Relaxed surfaces of Pt2CuAl (P4/mmm)

Miller indices refer to the conventional cell with roughly a = 4.0 Å, c = 3.5 Å. A slab's termination, or an adsorbate's site, needn't be the most stable one. Unless it was free, the lattice is the bulk crystal's, which may come from another functional.

A (111) slab with Al4Pt4 beyond the crystal's formula (Al12Cu8Pt20), relaxed in r2SCAN:
40
Lattice="5.2875 0 0 0.6612 9.5093 0 0 0 22.9709" pbc="T T F"
Cu 2.787 1.567 7.01
Al 4.135 3.879 7.049
Al 0.444 6.336 7.039
Al 2.048 8.794 7.031
Pt 0.118 1.569 7.209
Pt 1.508 4.012 7.197
Pt 3.071 6.336 7.172
Pt 4.675 8.684 7.159
Pt 1.877 0.499 9.279
Al 4.513 0.488 9.303
Cu 0.675 2.871 9.348
Pt 3.312 2.868 9.278
Al 2.203 5.23 9.322
Pt 4.823 5.254 9.254
Pt 1.064 7.61 9.253
Cu 3.691 7.639 9.335
Al 2.148 1.964 11.485
Pt 4.792 1.964 11.485
Cu 3.626 4.333 11.492
Pt 0.978 4.351 11.482
Pt 2.479 6.718 11.485
Al 5.123 6.718 11.485
Cu 1.332 9.104 11.479
Pt 3.98 9.085 11.489
Cu 3.622 1.056 13.623
Cu 1.267 5.798 13.636
Al 2.755 8.207 13.648
Pt 0.984 1.06 13.693
Pt 2.42 3.428 13.692
Al 5.071 3.44 13.668
Pt 3.894 5.827 13.717
Pt 5.422 8.183 13.717
Pt 4.179 2.359 15.762
Pt 5.57 4.753 15.812
Pt 1.887 7.1 15.799
Pt 3.449 9.425 15.774
Al 0.162 0.049 15.922
Al 2.91 4.643 15.94
Al 4.514 7.101 15.932
Cu 1.509 2.361 15.961

A (111) slab with Cu4Pt4 beyond the crystal's formula (Al8Cu12Pt20), relaxed in r2SCAN:
40
Lattice="5.6083 0 0 0 8.9653 0 0 0 22.9709" pbc="T T F"
Cu 0 2.844 7.083
Cu 2.804 2.802 7.107
Al 0 7.299 7.141
Cu 2.804 7.326 7.063
Pt 1.387 0.568 7.184
Pt 4.222 0.568 7.184
Pt 1.417 5.123 7.21
Pt 4.192 5.123 7.21
Al 0 1.001 9.255
Cu 2.804 1.01 9.285
Pt 1.395 3.221 9.317
Pt 4.214 3.221 9.317
Cu 0 5.463 9.343
Al 2.804 5.455 9.295
Pt 1.413 7.698 9.326
Pt 4.195 7.698 9.326
Pt 1.405 1.45 11.47
Pt 4.203 1.45 11.47
Al 0 3.703 11.485
Cu 2.804 3.703 11.485
Pt 1.405 5.956 11.501
Pt 4.203 5.956 11.501
Cu 0 8.185 11.485
Al 2.804 8.185 11.485
Cu 0 1.943 13.628
Pt 1.413 8.673 13.645
Pt 4.195 8.673 13.645
Al 2.804 1.95 13.676
Pt 1.395 4.185 13.654
Pt 4.214 4.185 13.654
Al 0 6.404 13.716
Cu 2.804 6.395 13.686
Al 0 0.107 15.83
Pt 1.417 2.283 15.761
Pt 4.192 2.283 15.761
Pt 1.387 6.838 15.787
Pt 4.222 6.838 15.787
Cu 2.804 0.079 15.908
Cu 0 4.562 15.887
Cu 2.804 4.604 15.864

A (111) slab with Al4Pt4 beyond the crystal's formula (Al9Cu5Pt14), relaxed in r2SCAN:
28
Lattice="5.2875 0 0 2.3131 4.7546 0 0 0 27.3464" pbc="T T F"
Al 1.29 0.807 7.022
Al 5.086 3.182 7.015
Pt 3.926 0.792 7.175
Pt 2.429 3.184 7.175
Pt 5.696 1.914 9.232
Pt 4.213 4.285 9.232
Al 6.866 4.295 9.331
Cu 3.046 1.905 9.371
Cu 0.653 0.408 11.457
Pt 3.293 0.401 11.496
Pt 1.801 2.786 11.496
Al 4.454 2.786 11.471
Al 2.148 1.344 13.673
Pt 4.792 1.344 13.673
Pt 3.305 3.721 13.673
Cu 5.949 3.721 13.673
Pt 6.291 2.287 15.85
Pt 4.809 4.656 15.85
Cu 3.644 2.279 15.89
Al 7.444 4.656 15.875
Cu 1.251 0.782 17.975
Al 5.032 3.148 18.015
Pt 3.888 0.774 18.114
Pt 2.397 3.158 18.114
Pt 5.658 1.896 20.171
Pt 4.18 4.259 20.171
Al 3.007 1.881 20.325
Al 6.811 4.261 20.331

A (111) slab with Al2Pt6 beyond the crystal's formula (Al10Cu8Pt22), relaxed in r2SCAN:
40
Lattice="5.2875 0 0 0.6612 9.5093 0 0 0 22.9709" pbc="T T F"
Cu 2.883 1.512 7.032
Pt 0.626 6.285 6.973
Al 4.491 3.915 7.092
Al 1.982 8.559 7.09
Pt 0.226 1.5 7.187
Pt 1.821 3.857 7.154
Pt 3.256 6.216 7.154
Pt 4.596 8.693 7.207
Al 2.14 5.276 9.248
Pt 1.852 0.513 9.274
Al 4.485 0.521 9.292
Cu 0.699 2.907 9.32
Pt 3.349 2.862 9.279
Pt 4.803 5.273 9.338
Cu 3.585 7.627 9.319
Pt 0.949 7.663 9.356
Al 2.148 1.964 11.485
Pt 4.792 1.964 11.485
Pt 0.986 4.342 11.501
Cu 3.617 4.324 11.476
Pt 2.479 6.718 11.485
Al 5.123 6.718 11.485
Cu 1.34 9.113 11.495
Pt 3.972 9.095 11.47
Pt 4.008 5.774 13.615
Pt 5.442 8.163 13.633
Cu 3.598 1.02 13.651
Pt 0.948 1.066 13.692
Pt 2.445 3.414 13.697
Al 5.099 3.406 13.679
Cu 1.373 5.809 13.652
Al 2.818 8.16 13.723
Pt 2.476 0.07 15.817
Pt 4.071 2.428 15.784
Pt 0.362 4.744 15.764
Pt 1.702 7.22 15.817
Al 5.093 0.012 15.879
Cu 1.413 2.416 15.939
Al 2.976 4.877 15.881
Pt 4.332 7.152 15.998

A (111) slab with Al2Pt6 beyond the crystal's formula (Al7Cu5Pt16), relaxed in r2SCAN:
28
Lattice="5.2875 0 0 2.3131 4.7546 0 0 0 27.3464" pbc="T T F"
Pt 5.341 3.341 7.043
Al 1.536 0.961 7.109
Pt 4.175 0.953 7.107
Pt 2.683 3.337 7.107
Al 6.717 4.202 9.183
Cu 2.924 1.829 9.26
Pt 5.573 1.829 9.371
Pt 4.083 4.211 9.371
Cu 0.68 0.425 11.512
Pt 3.335 0.429 11.471
Pt 1.845 2.811 11.471
Al 4.48 2.803 11.503
Al 2.148 1.344 13.673
Pt 4.792 1.344 13.673
Pt 3.305 3.721 13.673
Cu 5.949 3.721 13.673
Cu 3.617 2.263 15.834
Al 7.417 4.64 15.844
Pt 6.249 2.259 15.876
Pt 4.765 4.631 15.876
Pt 4.011 0.859 17.975
Pt 2.527 3.231 17.975
Cu 1.373 0.859 18.087
Al 5.18 3.241 18.164
Al 2.761 1.727 20.237
Pt 5.409 1.735 20.24
Pt 3.927 4.105 20.24
Pt 6.556 4.101 20.303
